Relaxed point defects in In2SSe (P63mc)

Each is one defect in a periodic cell, named by the atoms that it adds and removes. Nearby atoms may have rearranged, and its site needn't be the most stable one. Unless it was free, the lattice is the bulk crystal's, which may come from another functional.

In in place of one S atom (In29S13Se14, charge +1), relaxed in r2SCAN+rVV10:
56
Lattice="-7.8854 6.829 0 -9.8567 -3.4145 0 -1.9713 3.4145 16.6238" pbc="T T T"
S -7.977 -2.336 1.637
S -2.151 1.074 1.621
S -9.981 1.163 1.638
S -13.932 1.13 1.692
S -6.074 1.092 1.69
S -11.971 4.503 1.716
S -8.003 4.501 1.703
In -9.995 -1.169 2.587
In -6.053 -1.178 2.823
In -11.947 2.227 2.828
In -8.018 2.233 2.843
In -4.091 2.25 2.767
In -15.905 2.252 2.821
In -9.981 5.647 2.793
In -10.035 -1.186 5.348
In -12.011 2.226 5.631
In -4.128 2.284 5.552
In -10.014 5.596 5.574
In -6.102 5.621 5.627
In -13.913 5.674 5.629
In -7.991 2.204 5.65
Se -2.114 1.117 6.772
Se -10.005 0.972 6.91
Se -13.979 1.108 6.943
Se -6.017 1.093 6.949
Se -11.974 4.49 6.943
Se -8.062 4.494 6.941
Se -16.027 4.579 6.888
In -9.878 -1.196 8.99
S -7.659 2.4 9.927
S -3.952 2.438 9.868
S -9.775 5.616 9.915
S -13.517 5.699 9.931
S -11.534 2.09 10
S -5.807 6.031 10.024
In -9.845 7.983 10.823
In -9.401 1.028 11.141
In -5.749 1.169 11.057
In -13.698 1.265 11.066
In -11.648 4.406 11.086
In -7.705 4.679 11.055
In -15.59 4.985 11.161
In -9.698 8.028 13.681
In -7.735 4.572 13.83
In -13.663 7.979 13.84
In -9.689 1.179 13.926
In -11.717 4.545 13.86
In -15.631 4.624 13.935
In -3.831 4.611 13.851
Se -9.723 5.766 15.047
Se -11.651 9.121 15.07
Se -11.699 2.288 15.193
Se -7.694 2.328 15.196
Se -17.674 5.697 15.162
Se -13.629 5.74 15.208
Se -5.791 5.733 15.175

In in place of one S atom (In29S13Se14, charge +3), relaxed in r2SCAN+rVV10:
56
Lattice="-7.8854 6.829 0 -9.8567 -3.4145 0 -1.9713 3.4145 16.6238" pbc="T T T"
S -7.845 -2.302 1.619
S -2.037 1.105 1.62
S -9.863 1.22 1.605
S -13.804 1.151 1.709
S -5.924 1.154 1.703
S -11.828 4.562 1.711
S -7.896 4.555 1.717
In -9.869 -1.12 2.517
In -5.923 -1.13 2.794
In -15.778 2.289 2.816
In -11.822 2.28 2.812
In -7.898 2.273 2.82
In -3.938 2.282 2.81
In -9.858 5.704 2.826
In -9.867 -1.112 5.269
In -11.898 2.307 5.613
In -7.812 2.257 5.624
In -3.956 2.353 5.613
In -9.845 5.627 5.623
In -13.741 5.747 5.597
In -5.973 5.652 5.616
Se -1.88 1.197 6.843
Se -15.87 4.638 6.828
Se -9.866 1.048 6.856
Se -5.863 1.143 6.966
Se -13.837 1.183 6.961
Se -7.905 4.517 6.97
Se -11.84 4.56 6.959
In -9.841 -1.128 8.723
S -11.784 2.225 9.882
S -7.924 2.261 9.889
S -3.928 2.272 9.895
S -13.838 5.641 9.902
S -9.833 5.723 9.877
S -5.901 5.727 9.891
In -13.784 1.13 11.036
In -5.94 1.117 11.014
In -11.802 4.535 10.996
In -7.868 4.574 11.026
In -9.845 1.345 11.219
In -15.618 4.446 11.217
In -10 7.893 11.159
In -11.818 4.541 13.795
In -7.874 4.533 13.811
In -3.947 4.553 13.822
In -13.796 7.959 13.8
In -9.846 1.112 14.019
In -15.79 4.55 14.021
In -9.83 7.968 13.971
Se -9.845 5.643 15.127
Se -13.751 5.703 15.134
Se -11.846 9.108 15.13
Se -11.854 2.294 15.151
Se -7.832 2.282 15.159
Se -5.917 5.639 15.165
Se -17.746 5.679 15.28

In in place of one S atom (In29S13Se14, charge -1), relaxed in r2SCAN+rVV10:
56
Lattice="-7.8854 6.829 0 -9.8567 -3.4145 0 -1.9713 3.4145 16.6238" pbc="T T T"
S -7.886 -2.283 1.641
S -1.99 1.145 1.65
S -13.815 1.151 1.67
S -9.861 1.159 1.66
S -5.922 1.15 1.67
S -11.836 4.565 1.674
S -7.884 4.569 1.666
In -9.857 -1.135 2.734
In -5.929 -1.131 2.784
In -15.774 2.289 2.807
In -11.836 2.284 2.792
In -7.888 2.295 2.795
In -3.947 2.287 2.793
In -9.855 5.704 2.786
In -9.861 -1.136 5.517
In -11.842 2.283 5.58
In -7.88 2.286 5.585
In -3.954 2.284 5.583
In -13.809 5.693 5.573
In -9.863 5.686 5.574
In -5.927 5.685 5.597
Se -13.806 1.141 6.892
Se -9.864 1.123 6.878
Se -5.924 1.134 6.885
Se -1.963 1.15 6.877
Se -15.803 4.571 6.889
Se -11.842 4.56 6.879
Se -7.905 4.558 6.898
In -17.72 5.723 9.816
S -4.098 2.24 9.894
S -12.032 2.429 9.934
S -7.812 2.45 9.93
S -9.884 5.441 9.936
S -5.803 5.555 9.926
S -13.579 5.768 9.901
In -9.922 1.377 10.848
In -9.991 7.816 10.827
In -15.558 4.49 10.857
In -5.998 1.136 11.094
In -3.908 4.438 11.122
In -7.821 4.641 11.135
In -11.844 4.556 11.239
In -9.86 1.24 13.671
In -15.641 4.497 13.681
In -9.924 7.903 13.66
In -3.926 4.511 13.906
In -7.859 4.578 13.913
In -13.804 7.951 13.878
In -11.825 4.547 14.004
Se -17.717 5.68 14.847
Se -11.796 2.22 15.212
Se -7.898 2.266 15.159
Se -13.827 5.698 15.227
Se -9.822 5.729 15.212
Se -5.869 5.714 15.194
Se -11.802 9.048 15.177

In in place of one S atom (In29S13Se14, charge -3), loosely relaxed in r2SCAN+rVV10:
56
Lattice="-7.8854 6.829 0 -9.8567 -3.4145 0 -1.9713 3.4145 16.6238" pbc="T T T"
S -7.868 -2.264 1.643
S -13.809 1.148 1.554
S -9.846 1.14 1.634
S -5.888 1.11 1.567
S -1.976 1.144 1.635
S -11.871 4.553 1.625
S -7.902 4.573 1.552
In -9.849 -1.138 2.716
In -15.778 2.246 2.713
In -11.849 2.263 2.734
In -7.834 2.3 2.707
In -3.965 2.304 2.719
In -9.866 5.665 2.727
In -5.899 -1.109 2.793
In -9.877 -1.135 5.491
In -3.986 2.222 5.501
In -15.752 2.301 5.498
In -11.789 2.286 5.529
In -7.965 2.324 5.499
In -9.92 5.711 5.513
In -13.825 5.665 5.579
Se -13.804 1.12 6.785
Se -5.988 1.165 6.82
Se -7.903 4.602 6.806
Se -9.868 1.095 6.891
Se -1.975 1.156 6.854
Se -11.837 4.541 6.881
Se -15.853 4.566 6.894
In -9.856 -1.121 9.165
S -4.02 2.259 9.977
S -11.943 2.382 10.027
S -7.843 2.383 10.038
S -9.872 5.548 10.01
S -5.847 5.633 10.018
S -13.651 5.759 9.986
In -9.902 1.023 10.91
In -15.844 4.676 10.913
In -9.737 8.003 10.91
In -5.935 1.156 11.13
In -3.932 4.497 11.134
In -7.848 4.611 11.148
In -11.838 4.574 11.219
In -9.852 1.164 13.746
In -15.668 4.542 13.749
In -9.89 7.927 13.747
In -3.928 4.535 13.92
In -7.861 4.57 13.928
In -13.772 7.966 13.917
In -11.817 4.56 13.984
Se -17.713 5.67 15.053
Se -11.802 2.248 15.233
Se -7.88 2.269 15.198
Se -5.876 5.711 15.222
Se -11.792 9.09 15.236
Se -13.785 5.711 15.273
Se -9.821 5.705 15.252

In in place of one S atom (In29S13Se14, charge +2, atomic moments summing to 0.5 μB), relaxed in r2SCAN+rVV10:
56
Lattice="-7.8854 6.829 0 -9.8567 -3.4145 0 -1.9713 3.4145 16.6238" pbc="T T T"
S -7.964 -2.345 1.626
S -2.15 1.063 1.615
S -9.982 1.164 1.623
S -13.922 1.113 1.701
S -6.056 1.09 1.698
S -11.96 4.503 1.711
S -8.006 4.497 1.707
In -9.987 -1.174 2.548
In -6.044 -1.185 2.814
In -15.9 2.243 2.813
In -11.943 2.227 2.825
In -8.016 2.224 2.83
In -4.072 2.237 2.785
In -9.979 5.646 2.801
In -10.003 -1.175 5.304
In -12.009 2.237 5.63
In -7.956 2.201 5.639
In -4.094 2.294 5.58
In -9.983 5.58 5.59
In -6.092 5.606 5.618
In -13.877 5.683 5.619
Se -2.05 1.126 6.797
Se -9.987 0.975 6.891
Se -16.006 4.581 6.86
Se -13.964 1.117 6.958
Se -5.99 1.092 6.957
Se -11.955 4.496 6.954
Se -8.038 4.478 6.954
In -9.943 -1.213 8.832
S -7.729 2.366 9.91
S -3.879 2.393 9.879
S -13.619 5.701 9.931
S -9.75 5.696 9.889
S -11.585 2.176 9.953
S -5.803 5.936 9.977
In -13.685 1.246 11.046
In -5.785 1.179 11.027
In -11.66 4.488 11.042
In -7.73 4.657 11.043
In -9.85 7.975 10.984
In -9.546 1.143 11.164
In -15.574 4.78 11.212
In -11.702 4.578 13.824
In -7.747 4.585 13.821
In -3.829 4.616 13.829
In -13.666 8.007 13.81
In -9.696 8.029 13.816
In -9.712 1.174 13.973
In -15.656 4.619 14.015
Se -9.721 5.741 15.09
Se -11.681 9.147 15.092
Se -11.72 2.328 15.168
Se -7.704 2.333 15.172
Se -17.661 5.724 15.237
Se -5.793 5.707 15.177
Se -13.624 5.762 15.168

In in place of one S atom (In29S13Se14, charge -2, atomic moments summing to 0.5 μB), loosely relaxed in r2SCAN+rVV10:
56
Lattice="-7.8854 6.829 0 -9.8567 -3.4145 0 -1.9713 3.4145 16.6238" pbc="T T T"
S -7.885 -2.274 1.636
S -5.92 1.134 1.621
S -1.991 1.146 1.637
S -13.82 1.154 1.616
S -9.865 1.152 1.643
S -11.859 4.565 1.644
S -7.902 4.573 1.611
In -9.86 -1.136 2.72
In -7.876 2.3 2.75
In -5.924 -1.122 2.787
In -15.785 2.272 2.765
In -11.85 2.282 2.76
In -3.966 2.297 2.752
In -9.87 5.69 2.757
In -9.879 -1.131 5.502
In -7.908 2.305 5.542
In -3.978 2.26 5.541
In -9.901 5.699 5.548
In -15.782 2.29 5.557
In -11.841 2.292 5.553
In -13.826 5.68 5.579
Se -13.818 1.133 6.847
Se -9.874 1.126 6.862
Se -5.955 1.149 6.861
Se -1.979 1.158 6.865
Se -15.842 4.577 6.901
Se -11.85 4.554 6.886
Se -7.916 4.575 6.856
In -17.716 5.714 9.38
S -4.05 2.252 9.938
S -13.607 5.762 9.944
S -11.977 2.41 9.973
S -7.816 2.421 9.98
S -9.868 5.497 9.968
S -5.819 5.593 9.965
In -9.9 1.184 10.854
In -15.71 4.59 10.873
In -9.837 7.918 10.851
In -5.956 1.147 11.109
In -3.913 4.478 11.121
In -7.826 4.626 11.142
In -11.829 4.567 11.221
In -9.847 1.188 13.69
In -15.655 4.513 13.707
In -9.891 7.917 13.691
In -3.923 4.525 13.905
In -7.852 4.568 13.921
In -13.78 7.957 13.892
In -11.813 4.552 13.984
Se -17.706 5.674 14.953
Se -11.786 2.23 15.207
Se -7.886 2.258 15.171
Se -13.802 5.7 15.239
Se -9.815 5.719 15.224
Se -5.865 5.708 15.21
Se -11.785 9.067 15.194

Se in place of one In atom (In27S14Se15, charge +1), relaxed in r2SCAN+rVV10:
56
Lattice="-7.8854 6.829 0 -9.8567 -3.4145 0 -1.9713 3.4145 16.6238" pbc="T T T"
In -9.882 -1.089 1.246
S -13.817 1.198 1.613
S -5.957 1.204 1.61
S -9.89 1.328 1.615
S -2.089 1.053 1.694
S -15.696 4.487 1.663
S -11.839 4.525 1.669
S -7.9 4.518 1.701
In -5.871 -1.057 2.711
In -3.996 2.368 2.731
In -15.81 2.218 2.848
In -7.874 2.249 2.921
In -11.908 2.276 2.901
In -9.858 5.593 2.865
Se -9.917 -1.949 4.911
In -3.983 2.378 5.504
In -13.802 5.773 5.467
In -9.954 5.54 5.648
In -5.924 5.597 5.627
In -11.739 2.169 5.694
In -7.973 2.181 5.725
Se -16.057 4.697 6.529
Se -1.773 1.216 6.559
Se -5.823 1.13 6.894
Se -12.022 4.523 6.912
Se -7.921 4.541 6.944
Se -13.804 1.127 6.975
Se -9.863 1.084 7.01
S -11.805 2.282 10.004
S -7.835 2.279 9.992
S -3.894 2.264 9.993
S -17.71 5.673 9.992
S -13.794 5.698 9.99
S -9.836 5.71 9.974
S -5.885 5.712 9.983
In -13.778 1.139 11.095
In -9.82 1.135 11.071
In -5.878 1.143 11.129
In -15.749 4.556 11.146
In -11.811 4.568 11.09
In -7.862 4.563 11.097
In -9.819 7.966 11.144
In -9.744 1.084 13.873
In -15.743 4.533 13.925
In -4.011 4.488 13.889
In -7.875 4.557 13.887
In -11.809 4.659 13.883
In -13.771 7.961 13.923
In -9.824 7.975 13.925
Se -11.804 2.275 15.125
Se -7.855 2.288 15.221
Se -17.707 5.687 15.237
Se -13.783 5.686 15.238
Se -9.822 5.687 15.226
Se -5.9 5.674 15.235
Se -11.797 9.092 15.248

Se in place of one In atom (In27S14Se15, charge +3), relaxed in r2SCAN+rVV10:
56
Lattice="-7.8854 6.829 0 -9.8567 -3.4145 0 -1.9713 3.4145 16.6238" pbc="T T T"
In -9.855 -1.097 1.064
S -2.09 1.097 1.588
S -9.863 1.328 1.575
S -15.654 4.513 1.579
S -13.834 1.22 1.698
S -5.896 1.196 1.683
S -11.82 4.583 1.746
S -7.887 4.561 1.711
In -5.916 -1.071 2.767
In -15.826 2.326 2.825
In -11.845 2.288 2.81
In -7.866 2.266 2.807
In -3.918 2.366 2.769
In -9.826 5.719 2.808
In -11.843 2.299 5.601
In -7.785 2.271 5.604
In -3.919 2.411 5.56
In -9.84 5.704 5.596
In -5.987 5.7 5.623
In -13.769 5.759 5.557
Se -9.837 -1.096 5.837
Se -5.796 1.156 6.935
Se -11.841 4.585 6.929
Se -9.817 1.001 7.01
Se -13.832 1.237 6.955
Se -1.855 1.287 6.978
Se -7.935 4.528 6.968
Se -15.923 4.703 7.014
S -7.907 2.201 9.923
S -3.939 2.195 9.935
S -13.826 5.602 9.914
S -9.861 5.645 9.911
S -5.915 5.635 9.92
S -11.81 2.195 9.951
S -17.748 5.621 9.972
In -11.833 4.494 11.022
In -7.897 4.488 11.045
In -3.954 4.479 11.046
In -9.852 1.066 11.1
In -5.928 1.058 11.054
In -15.779 4.472 11.104
In -9.867 7.894 11.103
In -4.067 4.41 13.838
In -7.901 4.483 13.834
In -11.839 4.634 13.809
In -9.738 1.004 13.877
In -15.775 4.465 13.879
In -13.805 7.897 13.854
In -9.845 7.912 13.881
Se -11.834 2.226 15.021
Se -7.856 2.232 15.191
Se -17.732 5.605 15.213
Se -13.815 5.627 15.182
Se -9.846 5.617 15.172
Se -5.937 5.613 15.186
Se -11.829 9.015 15.189

Se in place of one In atom (In27S14Se15, charge -1), relaxed in r2SCAN+rVV10:
56
Lattice="-7.8854 6.829 0 -9.8567 -3.4145 0 -1.9713 3.4145 16.6238" pbc="T T T"
S -9.899 1.363 1.43
S -13.817 1.125 1.57
S -5.997 1.199 1.616
S -11.804 4.58 1.6
S -7.827 4.65 1.617
S -2.31 1.102 1.777
S -15.474 4.557 1.831
In -11.805 2.255 2.634
In -8.026 2.303 2.648
Se -9.864 -1.9 2.739
In -5.705 -1.006 2.828
In -15.707 2.267 2.802
In -4.136 2.376 2.837
In -9.832 5.658 2.764
In -9.859 -1.263 5.326
In -11.887 2.279 5.426
In -7.875 2.287 5.438
In -9.859 5.611 5.531
In -4.012 2.322 5.597
In -5.888 5.625 5.566
In -13.711 5.739 5.586
Se -9.883 1.037 6.618
Se -1.972 1.124 6.743
Se -15.774 4.564 6.746
Se -13.762 1.158 6.925
Se -5.973 1.168 6.911
Se -11.811 4.486 6.892
Se -7.886 4.513 6.875
S -7.887 2.268 9.949
S -17.74 5.691 9.937
S -5.907 5.691 9.948
S -11.813 2.279 9.957
S -3.935 2.276 9.953
S -13.785 5.682 9.963
S -9.857 5.693 9.964
In -13.791 1.143 11.082
In -9.855 1.131 11.087
In -5.912 1.138 11.08
In -11.821 4.547 11.112
In -7.881 4.548 11.076
In -15.777 4.555 11.079
In -9.85 7.973 11.088
In -9.861 1.142 13.875
In -11.821 4.539 13.909
In -15.773 4.554 13.866
In -7.87 4.553 13.862
In -3.926 4.551 13.874
In -13.801 7.967 13.87
In -9.848 7.969 13.877
Se -11.818 2.259 15.215
Se -7.881 2.277 15.174
Se -17.732 5.696 15.181
Se -13.804 5.69 15.172
Se -9.83 5.69 15.171
Se -5.898 5.686 15.169
Se -11.822 9.1 15.175

Se in place of one In atom (In27S14Se15, charge -3), loosely relaxed in r2SCAN+rVV10:
56
Lattice="-7.8854 6.829 0 -9.8567 -3.4145 0 -1.9713 3.4145 16.6238" pbc="T T T"
S -9.845 1.552 1.092
S -2.258 0.948 1.227
S -15.57 4.412 1.29
S -13.755 1.048 1.706
S -5.99 1.133 1.679
S -11.823 4.462 1.733
S -7.829 4.56 1.687
In -6.016 -1.23 2.611
In -15.722 2.403 2.643
In -9.851 5.782 2.6
In -11.626 2.021 2.708
In -8.081 2.133 2.67
In -3.812 2.132 2.672
Se -10.059 -0.685 3.592
In -7.991 2.307 5.448
In -15.753 2.373 5.431
In -13.873 5.715 5.408
In -9.852 5.812 5.408
In -11.745 2.311 5.468
In -3.89 2.252 5.454
In -9.903 -1.029 6.007
Se -13.782 1.155 6.729
Se -5.975 1.186 6.731
Se -11.846 4.645 6.741
Se -7.883 4.635 6.738
Se -2.093 1.094 7.027
Se -15.693 4.539 6.964
Se -9.86 1.374 7.094
S -5.884 5.644 9.946
S -7.876 2.238 9.968
S -11.842 2.252 10.021
S -3.954 2.278 9.972
S -9.851 5.634 9.967
S -17.741 5.688 9.961
S -13.757 5.673 9.967
In -15.758 4.524 11.043
In -9.85 1.126 11.128
In -5.907 1.118 11.108
In -11.819 4.53 11.148
In -7.859 4.52 11.085
In -9.864 7.932 11.058
In -3.953 4.527 11.167
In -15.781 4.524 13.825
In -9.84 7.92 13.842
In -9.839 1.121 13.931
In -11.827 4.518 13.944
In -7.837 4.535 13.86
In -13.791 7.938 13.889
In -3.921 4.51 13.965
Se -11.801 2.243 15.248
Se -7.849 2.272 15.194
Se -17.735 5.637 15.161
Se -13.836 5.657 15.172
Se -9.806 5.659 15.161
Se -5.901 5.693 15.186
Se -11.795 9.024 15.193

Se in place of one In atom (In27S14Se15, charge +2, atomic moments summing to 0.6 μB), relaxed in r2SCAN+rVV10:
56
Lattice="-7.8854 6.829 0 -9.8567 -3.4145 0 -1.9713 3.4145 16.6238" pbc="T T T"
In -9.866 -1.116 1.14
S -2.097 1.055 1.598
S -9.876 1.302 1.605
S -15.667 4.472 1.573
S -13.838 1.18 1.673
S -5.919 1.182 1.659
S -11.837 4.55 1.713
S -7.904 4.538 1.698
In -5.922 -1.089 2.742
In -15.829 2.272 2.835
In -11.884 2.273 2.846
In -3.936 2.333 2.767
In -9.848 5.663 2.834
In -7.865 2.258 2.851
Se -9.905 -1.533 5.499
In -13.836 5.738 5.521
In -11.806 2.232 5.632
In -7.892 2.226 5.645
In -3.935 2.333 5.557
In -9.916 5.61 5.621
In -5.956 5.625 5.626
Se -13.813 1.141 6.947
Se -5.839 1.122 6.909
Se -1.848 1.164 6.89
Se -11.957 4.541 6.911
Se -7.937 4.52 6.947
Se -15.974 4.625 6.865
Se -9.854 1.11 6.969
S -7.866 2.254 9.949
S -9.841 5.692 9.945
S -5.893 5.69 9.943
S -3.914 2.249 9.952
S -11.797 2.258 9.976
S -17.725 5.669 9.978
S -13.8 5.67 9.951
In -9.827 1.118 11.087
In -5.897 1.121 11.083
In -15.758 4.535 11.114
In -7.87 4.539 11.064
In -3.931 4.535 11.059
In -11.816 4.55 11.059
In -9.841 7.953 11.113
In -11.812 4.67 13.849
In -9.727 1.059 13.873
In -15.744 4.519 13.891
In -7.881 4.544 13.854
In -4.031 4.469 13.85
In -13.779 7.947 13.88
In -9.822 7.96 13.89
Se -11.81 2.268 15.062
Se -7.843 2.283 15.198
Se -17.708 5.658 15.215
Se -13.79 5.677 15.209
Se -9.822 5.676 15.2
Se -5.908 5.665 15.2
Se -11.8 9.071 15.203

Se in place of one In atom (In27S14Se15, charge -2, atomic moments summing to 0.6 μB), loosely relaxed in r2SCAN+rVV10:
56
Lattice="-7.8854 6.829 0 -9.8567 -3.4145 0 -1.9713 3.4145 16.6238" pbc="T T T"
S -9.804 1.504 1.234
S -15.57 4.467 1.341
S -2.061 1.056 1.526
S -5.937 1.165 1.624
S -13.755 1.07 1.67
S -11.806 4.548 1.671
S -7.82 4.617 1.67
In -5.99 -1.179 2.618
In -7.966 2.259 2.648
In -15.69 2.429 2.647
In -11.68 2.143 2.673
In -3.88 2.204 2.744
In -9.844 5.72 2.712
Se -10.35 -0.819 3.382
In -15.759 2.319 5.43
In -11.795 2.297 5.447
In -7.938 2.274 5.444
In -13.848 5.717 5.418
In -3.951 2.247 5.514
In -9.875 5.729 5.498
In -9.965 -1.116 5.849
Se -5.986 1.147 6.8
Se -13.791 1.155 6.765
Se -11.883 4.583 6.783
Se -7.872 4.572 6.765
Se -15.745 4.542 6.869
Se -2.109 1.071 7.008
Se -9.872 1.268 6.951
S -5.89 5.658 9.944
S -11.819 2.249 9.988
S -7.875 2.241 9.972
S -3.945 2.265 9.967
S -9.846 5.644 9.969
S -17.734 5.677 9.965
S -13.771 5.664 9.967
In -9.847 1.118 11.123
In -5.905 1.11 11.103
In -15.759 4.522 11.072
In -11.818 4.523 11.125
In -7.859 4.525 11.086
In -3.94 4.531 11.12
In -9.857 7.936 11.071
In -9.837 1.119 13.919
In -15.761 4.524 13.856
In -11.815 4.519 13.919
In -7.838 4.533 13.864
In -3.908 4.522 13.91
In -13.781 7.945 13.887
In -9.835 7.937 13.856
Se -11.802 2.246 15.226
Se -7.849 2.268 15.184
Se -17.723 5.644 15.172
Se -13.804 5.665 15.176
Se -9.808 5.666 15.158
Se -5.881 5.673 15.184
Se -11.796 9.06 15.188

S in place of one In atom (In27S15Se14, charge +1), relaxed in r2SCAN+rVV10:
56
Lattice="-7.8854 6.829 0 -9.8567 -3.4145 0 -1.9713 3.4145 16.6238" pbc="T T T"
In -9.846 -1.139 1.28
S -5.907 1.105 1.643
S -2.113 1.076 1.63
S -9.914 1.294 1.631
S -15.646 4.47 1.64
S -7.852 4.547 1.635
S -13.855 1.16 1.701
S -11.868 4.551 1.688
In -7.841 2.261 2.742
In -9.84 5.619 2.743
In -3.992 2.323 2.828
In -5.897 -1.104 2.908
In -15.823 2.255 2.938
In -11.927 2.297 2.875
S -10.619 -0.747 5.13
In -7.845 2.211 5.514
In -9.811 5.635 5.508
In -4.067 2.302 5.606
In -11.915 2.349 5.662
In -15.836 2.378 5.744
In -13.93 5.604 5.702
Se -9.931 0.797 6.6
Se -1.786 1.321 6.603
Se -5.972 1.113 6.946
Se -7.965 4.439 6.91
Se -11.77 4.642 6.942
Se -13.836 1.121 6.951
Se -15.825 4.564 7.03
S -11.776 2.276 9.993
S -7.87 2.266 9.988
S -3.898 2.269 9.982
S -17.725 5.709 9.987
S -13.749 5.71 9.979
S -9.809 5.725 9.968
S -5.88 5.672 9.973
In -13.765 1.136 11.091
In -9.826 1.136 11.141
In -5.882 1.147 11.117
In -15.738 4.553 11.06
In -11.781 4.569 11.08
In -7.858 4.553 11.102
In -9.82 7.981 11.141
In -9.733 1.084 13.927
In -15.731 4.534 13.853
In -4 4.494 13.89
In -7.869 4.554 13.891
In -11.8 4.657 13.878
In -13.773 7.964 13.913
In -9.812 7.976 13.923
Se -11.799 2.28 15.139
Se -7.832 2.296 15.242
Se -17.676 5.658 15.231
Se -13.789 5.68 15.217
Se -9.817 5.688 15.231
Se -5.895 5.698 15.213
Se -11.791 9.087 15.24

S in place of one In atom (In27S15Se14, charge +3), relaxed in r2SCAN+rVV10:
56
Lattice="-7.8854 6.829 0 -9.8567 -3.4145 0 -1.9713 3.4145 16.6238" pbc="T T T"
In -9.876 -1.073 1.062
S -7.787 -2.298 1.561
S -2.111 1.118 1.574
S -9.88 1.353 1.557
S -13.85 1.236 1.694
S -5.914 1.217 1.684
S -11.835 4.602 1.749
S -7.912 4.576 1.713
In -5.94 -1.055 2.754
In -15.845 2.347 2.808
In -11.859 2.303 2.804
In -7.891 2.28 2.809
In -3.932 2.384 2.768
In -9.845 5.75 2.808
In -13.794 5.771 5.545
In -11.854 2.295 5.593
In -7.804 2.256 5.606
In -3.918 2.434 5.559
In -9.854 5.728 5.598
In -6.034 5.712 5.605
S -9.851 -1.081 5.949
Se -5.794 1.162 6.931
Se -13.866 1.269 6.944
Se -11.86 4.589 6.917
Se -9.836 0.938 7.005
Se -1.815 1.34 6.971
Se -7.963 4.521 6.965
Se -16.011 4.747 6.992
S -11.782 2.21 9.944
S -7.88 2.213 9.926
S -3.914 2.206 9.924
S -13.8 5.62 9.908
S -9.834 5.66 9.907
S -5.89 5.65 9.911
S -17.722 5.636 9.982
In -11.807 4.51 11.017
In -7.87 4.503 11.042
In -3.928 4.492 11.033
In -9.827 1.084 11.105
In -5.899 1.071 11.055
In -15.747 4.485 11.098
In -9.846 7.908 11.101
In -4.044 4.423 13.826
In -7.88 4.496 13.831
In -11.811 4.643 13.804
In -9.711 1.018 13.883
In -15.748 4.477 13.872
In -13.782 7.913 13.855
In -9.819 7.922 13.878
Se -11.814 2.237 15.018
Se -7.83 2.249 15.195
Se -17.705 5.615 15.21
Se -13.788 5.639 15.175
Se -9.821 5.629 15.171
Se -5.914 5.624 15.179
Se -11.802 9.031 15.184

S in place of one In atom (In27S15Se14, charge -1), loosely relaxed in r2SCAN+rVV10:
56
Lattice="-7.8854 6.829 0 -9.8567 -3.4145 0 -1.9713 3.4145 16.6238" pbc="T T T"
S -2.3 0.899 1.241
S -15.71 4.455 1.444
S -13.785 1.047 1.618
S -6.031 1.125 1.635
S -11.814 4.425 1.576
S -7.915 4.431 1.633
S -9.905 0.841 2.126
In -5.992 -1.242 2.57
In -3.861 2.136 2.64
In -15.772 2.318 2.594
In -9.885 5.737 2.597
In -11.936 2.265 2.815
In -7.836 2.25 2.913
S -10.431 -0.7 3.407
In -15.757 2.347 5.388
In -3.924 2.337 5.423
In -13.738 5.793 5.362
In -9.813 5.769 5.394
In -11.849 2.384 5.578
In -7.836 2.396 5.668
In -9.814 -0.857 5.821
Se -15.691 4.637 6.744
Se -13.839 1.187 6.804
Se -5.857 1.172 6.835
Se -1.959 1.2 6.789
Se -11.803 4.713 6.793
Se -7.858 4.728 6.831
Se -9.866 1.405 7.036
S -17.712 5.678 9.936
S -13.764 5.666 9.928
S -9.828 5.655 9.927
S -11.808 2.236 9.965
S -7.856 2.249 9.971
S -3.915 2.26 9.951
S -5.879 5.661 9.953
In -9.833 1.113 11.109
In -5.88 1.103 11.08
In -15.74 4.535 11.06
In -11.804 4.525 11.064
In -7.862 4.537 11.082
In -3.924 4.524 11.115
In -9.827 7.933 11.053
In -15.749 4.518 13.839
In -11.812 4.497 13.845
In -9.83 7.911 13.833
In -9.839 1.109 13.902
In -7.867 4.516 13.863
In -3.918 4.519 13.906
In -13.764 7.914 13.863
Se -17.72 5.631 15.149
Se -7.835 2.242 15.163
Se -11.802 2.253 15.204
Se -13.769 5.635 15.163
Se -9.849 5.642 15.16
Se -5.905 5.673 15.156
Se -11.782 9.04 15.151

S in place of one In atom (In27S15Se14, charge -3), loosely relaxed in r2SCAN+rVV10:
56
Lattice="-7.8854 6.829 0 -9.8567 -3.4145 0 -1.9713 3.4145 16.6238" pbc="T T T"
S -9.746 1.553 1.134
S -2.285 0.873 1.15
S -7.774 -2.311 1.447
S -5.866 1.176 1.649
S -13.679 1.041 1.702
S -11.806 4.382 1.739
S -7.762 4.591 1.679
In -5.919 -1.183 2.566
In -7.929 2.203 2.612
In -15.624 2.404 2.636
In -9.856 5.742 2.562
In -3.632 2.149 2.746
In -11.524 1.868 2.78
S -10.685 -0.726 3.622
In -15.755 2.348 5.407
In -7.98 2.293 5.418
In -13.871 5.782 5.37
In -9.893 5.832 5.379
In -3.981 2.254 5.501
In -11.799 2.376 5.488
In -10.061 -0.966 5.895
Se -7.914 4.627 6.687
Se -13.805 1.18 6.772
Se -6.036 1.187 6.811
Se -15.817 4.615 6.791
Se -11.887 4.688 6.759
Se -2.131 1.089 7.033
Se -9.877 1.369 7.04
S -11.825 2.245 10.023
S -7.87 2.238 9.978
S -3.942 2.27 9.995
S -9.836 5.624 9.98
S -17.726 5.686 9.956
S -13.751 5.654 9.96
S -5.876 5.651 9.952
In -9.839 1.117 11.139
In -5.903 1.098 11.105
In -15.752 4.527 11.059
In -7.843 4.516 11.099
In -9.838 7.927 11.063
In -11.811 4.522 11.153
In -3.94 4.529 11.17
In -15.759 4.517 13.841
In -9.817 7.912 13.844
In -9.83 1.119 13.941
In -11.812 4.504 13.949
In -7.817 4.519 13.874
In -13.778 7.914 13.886
In -3.904 4.507 13.967
Se -7.828 2.252 15.201
Se -17.717 5.635 15.172
Se -13.811 5.647 15.19
Se -9.788 5.649 15.161
Se -5.884 5.685 15.193
Se -11.782 9.011 15.179
Se -11.789 2.237 15.264
